Relaxed structures: Pt6ZnSb

In Pt6ZnSb, every Zn atom was replaced by Cu or Ga. Each began in the structure of Pt6ZnSb, and the atoms and the lattice relaxed within its symmetry.

Pt6ZnSb (Fm-3m), relaxed in SG4 (VASP):
{"group": "Fm-3m", "cell": {"a": 7.888}, "sites": [["Pt", "24d", 0, 0.25, 0.25], ["Sb", "4b", 0, 0, 0.5], ["Zn", "4a", 0, 0, 0]]}

Pt6ZnSb (Fm-3m), relaxed in r2SCAN+SOC (our DFT code):
{"group": "Fm-3m", "cell": {"a": 7.937}, "sites": [["Pt", "24d", 0, 0.25, 0.25], ["Sb", "4b", 0, 0, 0.5], ["Zn", "4a", 0, 0, 0]]}

Pt6ZnSb (Fm-3m), relaxed in HSE06 (our DFT code):
{"group": "Fm-3m", "cell": {"a": 7.919}, "sites": [["Pt", "24d", 0, 0.25, 0.25], ["Sb", "4b", 0, 0, 0.5], ["Zn", "4a", 0, 0, 0]]}

Pt6CuSb (Fm-3m), relaxed in SG4 (VASP):
{"group": "Fm-3m", "cell": {"a": 7.861}, "sites": [["Cu", "4a", 0, 0, 0], ["Pt", "24d", 0, 0.25, 0.25], ["Sb", "4b", 0, 0, 0.5]]}

Pt6GaSb (Fm-3m), unstable to distortion according to a learned potential, relaxed in PBEsol (our DFT code):
{"group": "Fm-3m", "cell": {"a": 7.922}, "sites": [["Ga", "4a", 0, 0, 0], ["Pt", "24d", 0, 0.25, 0.25], ["Sb", "4b", 0, 0, 0.5]]}

Pt6GaSb (Fm-3m), unstable to distortion according to a learned potential, relaxed in SG4 (VASP):
{"group": "Fm-3m", "cell": {"a": 7.909}, "sites": [["Ga", "4a", 0, 0, 0], ["Pt", "24d", 0, 0.25, 0.25], ["Sb", "4b", 0, 0, 0.5]]}

Pt6GaSb (Fm-3m), unstable to distortion according to a learned potential, relaxed in r2SCAN+SOC (our DFT code):
{"group": "Fm-3m", "cell": {"a": 7.957}, "sites": [["Ga", "4a", 0, 0, 0], ["Pt", "24d", 0, 0.25, 0.25], ["Sb", "4b", 0, 0, 0.5]]}

Pt6GaSb (Fm-3m), unstable to distortion according to a learned potential, relaxed in HSE06 (our DFT code):
{"group": "Fm-3m", "cell": {"a": 7.936}, "sites": [["Ga", "4a", 0, 0, 0], ["Pt", "24d", 0, 0.25, 0.25], ["Sb", "4b", 0, 0, 0.5]]}
